Relaxed surfaces of HgIn4Te3 (P2/c)

Miller indices refer to the conventional cell with roughly a = 7.8 Å, b = 8.8 Å, c = 7.7 Å, beta = 109.1°. A slab's termination, or an adsorbate's site, needn't be the most stable one. Unless it was free, the lattice is the bulk crystal's, which may come from another functional.

A (10-1) slab (4 Hg, 16 In and 12 Te atoms), relaxed in r2SCAN+rVV10:
32
Lattice="8.7348 0 0 0 8.7285 0 0 0 23.6305" pbc="T T F"
Te 7.655 3.131 6.915
Te 3.255 3.163 7.032
Te 3.226 7.539 7.095
In 5.455 1.007 7.237
In 5.463 5.339 7.212
Hg 7.613 7.517 7.201
In 1.035 5.353 7.254
In 1.048 0.982 7.566
In 7.711 3.137 10.071
In 3.254 3.199 10.133
In 3.281 7.549 10.111
Te 1.089 5.376 10.226
Te 5.491 5.364 10.228
Te 5.465 1.048 10.28
In 7.725 7.635 10.3
Hg 1.185 1.071 10.525
Hg 3.073 7.658 13.105
In 5.267 1.093 13.33
Te 3.169 3.352 13.405
Te 7.502 3.364 13.403
Te 7.528 7.68 13.351
In 0.977 1.18 13.519
In 1.004 5.53 13.498
In 5.281 5.591 13.559
In 3.21 7.746 16.064
Hg 5.38 1.212 16.429
In 3.223 3.376 16.376
In 7.53 3.39 16.419
In 7.538 7.721 16.394
Te 1.032 1.19 16.535
Te 1.003 5.566 16.598
Te 5.337 5.598 16.715

A (111) slab (6 Hg, 24 In and 18 Te atoms), relaxed in r2SCAN+rVV10:
48
Lattice="11.4882 0 0 5.0128 10.4288 0 0 0 25.1376" pbc="T T F"
Te 5.229 1.33 7.092
In 3.682 4.039 7.15
Hg 13.489 6.609 7.352
In 11.987 9.292 7.596
Te 9.441 7.694 8.013
In 11.059 5.046 8.212
Te 1.253 2.402 8.269
In 8.054 10.353 8.53
Te 5.425 8.678 8.851
Te 8.564 3.502 9.121
In 10.278 0.844 9.302
In 7.092 6.183 9.275
In 6.071 1.898 9.957
Te 4.6 4.627 10.032
In 14.499 7.285 10.099
Hg 12.836 9.864 10.372
Te 11.949 5.627 11.028
In 10.326 8.25 11.006
In 2.115 3.039 11.052
Hg 3.802 0.466 11.298
In 9.521 3.973 11.942
In 6.363 9.272 11.872
Te 11.186 1.405 12.086
Te 7.912 6.582 12.145
Te 3.889 7.696 12.993
Te 7.09 2.443 13.052
In 13.768 10.305 13.196
In 5.438 5.006 13.266
Hg 2.987 3.382 13.84
In 4.674 0.81 14.086
In 12.963 6.027 14.131
Te 11.34 8.65 14.11
Hg 10.454 4.413 14.766
In 8.791 6.993 15.039
Te 7.201 9.651 15.105
In 12.206 1.951 15.18
In 7.998 3.005 15.836
In 4.709 8.094 15.863
Te 9.713 0.347 16.017
Te 6.377 5.6 16.286
In 3.747 3.924 16.608
Te 5.535 1.446 16.869
In 12.231 9.232 16.926
Te 13.848 6.583 17.125
In 11.302 4.986 17.542
Hg 9.8 7.668 17.785
Te 1.559 2.519 18.046
In 8.12 10.238 17.987

A (010) slab (4 Hg, 16 In and 12 Te atoms), relaxed in r2SCAN+rVV10:
32
Lattice="7.4694 0 0 -2.49 7.1765 0 0 0 29.7536" pbc="T T F"
In -0.517 1.895 7.156
Te 4.357 3.588 7.18
In 1.762 5.281 7.156
Hg 1.867 0 7.497
Te 5.602 0 9.214
In 3.221 1.916 9.377
In 5.493 5.261 9.377
Te 0.622 3.588 9.535
Te 1.867 0 11.533
In 6.824 1.714 11.677
Te 4.357 3.588 11.66
In 1.89 5.462 11.677
Hg 5.602 0 13.774
In 3.077 1.703 13.82
Te 0.622 3.588 13.759
In -1.832 5.473 13.82
In 6.812 1.703 15.934
In 1.903 5.473 15.934
Hg 1.867 0 15.979
Te 4.357 3.588 15.995
In 3.089 1.714 18.076
Te 0.622 3.588 18.094
In -1.845 5.462 18.076
Te 5.602 0 18.22
Te 4.357 3.588 20.219
In -0.514 1.916 20.376
In 1.758 5.261 20.376
Te 1.867 0 20.539
Hg 5.602 0 22.256
In 3.217 1.895 22.598
Te 0.622 3.588 22.574
In 5.497 5.281 22.598
